Relaxed structures from a DFT study of an adlayer of IrCp on Ir(111)

They can include metastable forms and reference structures, such as a clean host or a free molecule. Learned potentials proposed many of the starting structures, and made any amorphous part.

A slab (C45H45Ir159), relaxed in rev-vdW-DF2 with the first 100 atoms held:
249
Lattice="13.643 0 0 -6.8215 11.8152 0 0 0 32.5" pbc="T T F"
Ir 1.364 0.788 6
Ir 4.093 0.788 6
Ir 6.821 0.788 6
Ir 9.55 0.788 6
Ir 12.279 0.788 6
Ir 0 3.151 6
Ir 2.729 3.151 6
Ir 5.457 3.151 6
Ir 8.186 3.151 6
Ir 10.914 3.151 6
Ir -1.364 5.514 6
Ir 1.364 5.514 6
Ir 4.093 5.514 6
Ir 6.822 5.514 6
Ir 9.55 5.514 6
Ir -2.729 7.877 6
Ir 0 7.877 6
Ir 2.729 7.877 6
Ir 5.457 7.877 6
Ir 8.186 7.877 6
Ir -4.093 10.24 6
Ir -1.364 10.24 6
Ir 1.364 10.24 6
Ir 4.093 10.24 6
Ir 6.822 10.24 6
Ir 0 0 8.228
Ir 2.729 0 8.228
Ir 5.457 0 8.228
Ir 8.186 0 8.228
Ir 10.914 0 8.228
Ir -1.364 2.363 8.228
Ir 1.364 2.363 8.228
Ir 4.093 2.363 8.228
Ir 6.822 2.363 8.228
Ir 9.55 2.363 8.228
Ir -2.729 4.726 8.228
Ir 0 4.726 8.228
Ir 2.729 4.726 8.228
Ir 5.457 4.726 8.228
Ir 8.186 4.726 8.228
Ir -4.093 7.089 8.228
Ir -1.364 7.089 8.228
Ir 1.364 7.089 8.228
Ir 4.093 7.089 8.228
Ir 6.821 7.089 8.228
Ir -5.457 9.452 8.228
Ir -2.729 9.452 8.228
Ir 0 9.452 8.228
Ir 2.729 9.452 8.228
Ir 5.457 9.452 8.228
Ir 0 1.575 10.456
Ir 2.729 1.575 10.456
Ir 5.457 1.575 10.456
Ir 8.186 1.575 10.456
Ir 10.914 1.575 10.456
Ir -1.364 3.938 10.456
Ir 1.364 3.938 10.456
Ir 4.093 3.938 10.456
Ir 6.822 3.938 10.456
Ir 9.55 3.938 10.456
Ir -2.729 6.301 10.456
Ir 0 6.301 10.456
Ir 2.729 6.301 10.456
Ir 5.457 6.301 10.456
Ir 8.186 6.301 10.456
Ir -4.093 8.665 10.456
Ir -1.364 8.665 10.456
Ir 1.364 8.665 10.456
Ir 4.093 8.665 10.456
Ir 6.821 8.665 10.456
Ir -5.457 11.027 10.456
Ir -2.729 11.027 10.456
Ir 0 11.027 10.456
Ir 2.729 11.027 10.456
Ir 5.457 11.027 10.456
Ir 1.364 0.788 12.684
Ir 4.093 0.788 12.684
Ir 6.821 0.788 12.684
Ir 9.55 0.788 12.684
Ir 12.279 0.788 12.684
Ir 0 3.151 12.684
Ir 2.729 3.151 12.684
Ir 5.457 3.151 12.684
Ir 8.186 3.151 12.684
Ir 10.914 3.151 12.684
Ir -1.364 5.514 12.684
Ir 1.364 5.514 12.684
Ir 4.093 5.514 12.684
Ir 6.822 5.514 12.684
Ir 9.55 5.514 12.684
Ir -2.729 7.877 12.684
Ir 0 7.877 12.684
Ir 2.729 7.877 12.684
Ir 5.457 7.877 12.684
Ir 8.186 7.877 12.684
Ir -4.093 10.24 12.684
Ir -1.364 10.24 12.684
Ir 1.364 10.24 12.684
Ir 4.093 10.24 12.684
Ir 6.822 10.24 12.684
Ir 2.725 0.009 14.904
Ir 5.476 0.004 14.93
Ir 8.178 0.003 14.925
Ir 1.364 2.364 14.887
Ir 4.097 2.375 14.885
Ir 6.813 2.37 14.916
Ir 9.547 2.373 14.902
Ir 12.265 2.371 14.938
Ir -0.012 4.725 14.909
Ir 2.739 4.718 14.914
Ir 5.461 4.736 14.932
Ir 8.192 4.728 14.927
Ir 10.915 4.708 14.937
Ir -4.093 7.093 14.918
Ir -1.365 7.086 14.891
Ir 1.359 7.09 14.906
Ir 4.099 7.094 14.914
Ir 6.826 7.096 14.889
Ir 2.727 9.448 14.88
Ir 8.178 9.446 14.892
Ir -2.723 9.46 14.886
Ir 0.002 9.467 14.911
Ir 5.45 9.454 14.932
Ir 4.099 11.813 14.882
Ir 6.808 11.809 14.934
Ir 1.375 3.981 17.039
Ir -2.749 11.027 17.033
Ir 2.699 11.009 17.037
Ir 10.926 1.546 17.142
Ir 0.008 1.575 17.093
Ir 5.429 1.606 17.121
Ir 8.143 1.567 17.051
Ir -2.732 6.301 17.066
Ir -0.021 6.33 17.128
Ir 2.745 6.29 17.082
Ir 5.507 6.335 17.128
Ir 8.204 6.349 17.1
Ir -1.412 8.644 17.086
Ir 4.078 8.633 17.149
Ir -4.053 8.661 17.148
Ir -5.449 11.005 17.073
Ir 5.402 11.033 17.135
Ir 2.712 1.533 17.161
Ir -1.331 3.935 17.218
Ir 6.847 3.931 17.151
Ir 4.109 4.028 17.154
Ir 1.332 8.616 17.165
Ir 6.771 8.717 17.223
Ir 9.55 3.997 17.252
Ir -0.07 11.049 17.366
Ir 9.479 2.086 19.213
Ir 1.479 2.542 19.215
Ir 3.991 2.622 19.226
C 7.383 4.006 19.179
Ir 1.707 10.152 19.23
C -0.977 3.709 19.311
Ir 7.081 7.117 19.272
Ir 2.577 7.662 19.316
Ir -0.145 8.039 19.283
Ir -5.433 9.418 19.286
C 8.805 4.51 19.369
H 9.008 5.593 19.37
C -0.818 11.036 19.428
Ir 3.667 11.715 19.366
H -1.602 11.814 19.412
H 12.302 1.467 19.504
H 0.219 0.125 19.561
H 6.607 4.685 19.612
H 0.647 5.293 19.591
H -1.601 6.011 19.573
H 4.929 5.999 19.595
H 2.935 0.126 19.66
C -0.697 2.302 19.769
H -1.883 4.142 19.766
C 0.314 4.287 19.839
H -2.344 9.446 19.785
H 6.635 2.004 19.887
C 7.461 2.709 19.921
C -1.299 9.701 19.924
H -3.528 7.697 20.103
C 4.174 6.484 20.21
C -5.989 11.29 20.168
C -4.545 11.27 20.205
H 2.652 4.886 20.258
C 0.358 11.319 20.303
C -1.543 6.677 20.445
H 7.602 0.489 20.452
C 9.385 3.769 20.5
H 4.97 8.556 20.526
C 2.932 5.885 20.574
C 4.206 7.818 20.739
C -2.83 7.27 20.824
C 0.15 2.29 20.928
C 8.448 2.764 20.953
C 0.778 3.563 20.991
H 12.313 0.076 21.114
H 5.453 3.363 21.147
H 10.239 4.138 21.07
C -0.501 9.275 21.061
C -4.151 10.257 21.117
C 7.183 10.274 21.054
C 0.574 10.25 21.225
H 5.396 0.64 21.313
C 4.544 2.758 21.304
H 6.147 10.047 21.251
C 11.266 0.084 21.431
C 2.216 6.82 21.391
H -3.142 9.996 21.408
C 7.142 6.735 21.479
H 8.227 6.942 21.47
C 2.998 8.004 21.491
H 0.305 1.475 21.633
H 7.402 4.487 21.608
C -5.314 9.627 21.608
C 4.701 1.355 21.734
C -1.019 6.139 21.714
H 11.119 2.324 21.757
H 1.467 3.879 21.764
H -0.14 5.524 21.834
H 1.238 6.697 21.841
H 8.505 2.178 21.868
H -0.862 8.66 21.886
C 6.885 5.363 21.962
H 2.699 8.904 22.009
C 10.889 1.331 22.13
H 1.21 10.341 22.107
C -2.996 7.177 22.182
C 3.619 3.327 22.3
H 8.317 8.816 22.324
H 4.372 9.804 22.301
H 3.389 4.386 22.378
C 6.347 7.552 22.438
C 4.095 10.845 22.396
H 6.282 8.629 22.488
C -1.865 6.467 22.737
C 3.87 1.115 22.801
H -3.836 7.529 22.779
C 6.035 5.373 23.033
C 3.211 2.346 23.164
H 3.758 0.164 23.322
C 10.295 1.027 23.323
C 5.694 6.739 23.324
C 3.489 11.404 23.489
H 5.707 4.5 23.595
H -1.729 6.217 23.789
H 2.527 2.471 24.003
H 9.911 1.74 24.053
H 5.038 7.078 24.126
H 3.131 10.868 24.369

A slab (C45H45Ir159), relaxed in rev-vdW-DF2 with the first 100 atoms held:
249
Lattice="13.643 0 0 -6.8215 11.8152 0 0 0 32.5" pbc="T T F"
Ir 1.364 0.788 6
Ir 4.093 0.788 6
Ir 6.821 0.788 6
Ir 9.55 0.788 6
Ir 12.279 0.788 6
Ir 0 3.151 6
Ir 2.729 3.151 6
Ir 5.457 3.151 6
Ir 8.186 3.151 6
Ir 10.914 3.151 6
Ir -1.364 5.514 6
Ir 1.364 5.514 6
Ir 4.093 5.514 6
Ir 6.822 5.514 6
Ir 9.55 5.514 6
Ir -2.729 7.877 6
Ir 0 7.877 6
Ir 2.729 7.877 6
Ir 5.457 7.877 6
Ir 8.186 7.877 6
Ir -4.093 10.24 6
Ir -1.364 10.24 6
Ir 1.364 10.24 6
Ir 4.093 10.24 6
Ir 6.822 10.24 6
Ir 0 0 8.228
Ir 2.729 0 8.228
Ir 5.457 0 8.228
Ir 8.186 0 8.228
Ir 10.914 0 8.228
Ir -1.364 2.363 8.228
Ir 1.364 2.363 8.228
Ir 4.093 2.363 8.228
Ir 6.822 2.363 8.228
Ir 9.55 2.363 8.228
Ir -2.729 4.726 8.228
Ir 0 4.726 8.228
Ir 2.729 4.726 8.228
Ir 5.457 4.726 8.228
Ir 8.186 4.726 8.228
Ir -4.093 7.089 8.228
Ir -1.364 7.089 8.228
Ir 1.364 7.089 8.228
Ir 4.093 7.089 8.228
Ir 6.821 7.089 8.228
Ir -5.457 9.452 8.228
Ir -2.729 9.452 8.228
Ir 0 9.452 8.228
Ir 2.729 9.452 8.228
Ir 5.457 9.452 8.228
Ir 0 1.575 10.456
Ir 2.729 1.575 10.456
Ir 5.457 1.575 10.456
Ir 8.186 1.575 10.456
Ir 10.914 1.575 10.456
Ir -1.364 3.938 10.456
Ir 1.364 3.938 10.456
Ir 4.093 3.938 10.456
Ir 6.822 3.938 10.456
Ir 9.55 3.938 10.456
Ir -2.729 6.301 10.456
Ir 0 6.301 10.456
Ir 2.729 6.301 10.456
Ir 5.457 6.301 10.456
Ir 8.186 6.301 10.456
Ir -4.093 8.665 10.456
Ir -1.364 8.665 10.456
Ir 1.364 8.665 10.456
Ir 4.093 8.665 10.456
Ir 6.821 8.665 10.456
Ir -5.457 11.027 10.456
Ir -2.729 11.027 10.456
Ir 0 11.027 10.456
Ir 2.729 11.027 10.456
Ir 5.457 11.027 10.456
Ir 1.364 0.788 12.684
Ir 4.093 0.788 12.684
Ir 6.821 0.788 12.684
Ir 9.55 0.788 12.684
Ir 12.279 0.788 12.684
Ir 0 3.151 12.684
Ir 2.729 3.151 12.684
Ir 5.457 3.151 12.684
Ir 8.186 3.151 12.684
Ir 10.914 3.151 12.684
Ir -1.364 5.514 12.684
Ir 1.364 5.514 12.684
Ir 4.093 5.514 12.684
Ir 6.822 5.514 12.684
Ir 9.55 5.514 12.684
Ir -2.729 7.877 12.684
Ir 0 7.877 12.684
Ir 2.729 7.877 12.684
Ir 5.457 7.877 12.684
Ir 8.186 7.877 12.684
Ir -4.093 10.24 12.684
Ir -1.364 10.24 12.684
Ir 1.364 10.24 12.684
Ir 4.093 10.24 12.684
Ir 6.822 10.24 12.684
Ir 0.002 0.001 14.879
Ir 2.72 -0.001 14.893
Ir 8.19 0 14.877
Ir -1.357 2.381 14.914
Ir 1.364 2.366 14.933
Ir 4.082 2.362 14.942
Ir 6.81 2.362 14.919
Ir 9.554 2.374 14.891
Ir -2.722 4.736 14.926
Ir 0.009 4.734 14.92
Ir 2.735 4.714 14.924
Ir 5.454 4.721 14.91
Ir 8.193 4.729 14.905
Ir -4.087 7.087 14.922
Ir -1.368 7.092 14.915
Ir 1.388 7.082 14.88
Ir 4.112 7.08 14.916
Ir 6.824 7.08 14.927
Ir -2.746 9.446 14.928
Ir 2.74 9.442 14.866
Ir 5.462 9.436 14.928
Ir 8.185 9.45 14.897
Ir 0.003 9.454 14.905
Ir -1.381 11.803 14.928
Ir 4.091 11.806 14.911
Ir -0.019 1.548 17.094
Ir 5.446 1.536 17.139
Ir 2.711 1.553 17.139
Ir 8.202 1.617 17.062
Ir 10.919 1.601 17.052
Ir -1.375 3.951 17.128
Ir 0.029 6.344 17.103
Ir 2.744 6.295 17.067
Ir 8.211 6.285 17.076
Ir -4.091 8.636 17.13
Ir 1.379 8.648 17.074
Ir 6.798 8.626 17.131
Ir -1.395 8.704 17.106
Ir 4.081 8.655 17.112
Ir -2.772 11.018 17.126
Ir 0.002 11.026 17.054
Ir 2.749 11.025 17.114
Ir 5.436 11.021 17.069
Ir 1.361 3.93 17.17
Ir 4.065 3.907 17.157
Ir 6.858 3.923 17.152
Ir 9.535 3.943 17.191
Ir -2.718 6.271 17.181
Ir 5.452 6.29 17.192
Ir -5.495 11.014 17.184
Ir 8.168 0.209 19.193
C 5.49 1.361 19.237
Ir 5.351 4.512 19.231
Ir -0.056 8.095 19.194
H -0.693 2.594 19.298
Ir 8.056 2.901 19.331
C 1.137 3.888 19.273
Ir -5.391 9.437 19.282
H 3.843 11.139 19.331
Ir 6.772 11.725 19.323
H 4.386 1.224 19.373
Ir -0.912 5.665 19.388
Ir 1.922 9.647 19.358
Ir -4.277 11.8 19.378
H 1.922 3.184 19.611
H 8.975 6.916 19.552
H -2.56 8.767 19.609
C -0.249 3.491 19.696
H 6.322 7.14 19.72
H 11.349 1.841 19.812
H 1.941 5.957 19.801
H -1.039 11.027 19.785
C 6.214 0.21 19.873
C 6.009 2.571 19.97
C 1.157 5.216 19.961
C 4.649 11.457 19.986
H 10.364 3.568 20.106
C 8.448 7.604 20.219
C 11.847 0.981 20.251
C -1.875 8.198 20.25
H 5.117 3.244 20.444
H -3.138 6.338 20.36
C 7.02 7.67 20.367
H 3.42 2.152 20.727
H 4.389 6.47 20.707
C -2.224 6.819 20.702
H 3.826 8.752 20.717
H 5.497 9.529 20.662
C 5.514 10.601 20.716
C 9.548 3.382 20.827
C -0.634 4.119 20.921
C 7.04 0.673 20.965
C 6.944 2.146 21.01
C 0.291 5.208 21.108
C 4.686 5.476 21.06
H 8.851 5.521 21.079
H -2.302 11.494 21.102
C 12.932 0.96 21.186
C 2.959 1.311 21.242
C 2.843 8.984 21.153
C -4.683 8.464 21.261
C -1.096 8.775 21.311
H 2.672 4.478 21.408
H -0.772 9.812 21.382
C -3.299 11.799 21.408
C 9.082 4.573 21.549
H -3.643 8.638 21.495
C 6.412 11.411 21.479
H -0.205 1.816 21.607
H -1.442 3.825 21.59
H 2.317 6.834 21.629
H 10.074 1.355 21.735
C 3.695 4.622 21.732
H 6.847 5.791 21.692
C 6.728 8.184 21.692
H 7.333 0.074 21.831
H 3.063 11.159 21.833
C 9.765 2.382 21.896
H 7.119 2.712 21.921
C 5.9 5.304 21.864
H 0.324 5.897 21.946
C 2.276 7.872 21.933
C 2.711 10.157 22.049
C -1.89 6.776 22.116
H 7.2 11.062 22.135
H 5.752 8.177 22.174
C 7.895 8.68 22.218
C 2.082 1.53 22.343
H 1.541 2.457 22.532
C -1.184 7.905 22.453
C -3.858 11.265 22.618
C 4.279 4.006 22.818
H -2.127 5.941 22.775
C 9.021 4.302 22.891
C 5.64 4.429 22.9
C 9.443 2.935 23.106
C 1.857 8.34 23.149
H -3.589 10.304 23.051
C 2.116 0.407 23.188
H 8.016 9.15 23.192
C 2.089 9.761 23.208
H -0.764 8.129 23.431
H 3.803 3.279 23.473
H 6.36 4.098 23.646
H 8.708 4.999 23.668
H 1.445 7.735 23.956
H 1.558 0.295 24.118
H 9.475 2.426 24.07
H 1.846 10.409 24.051
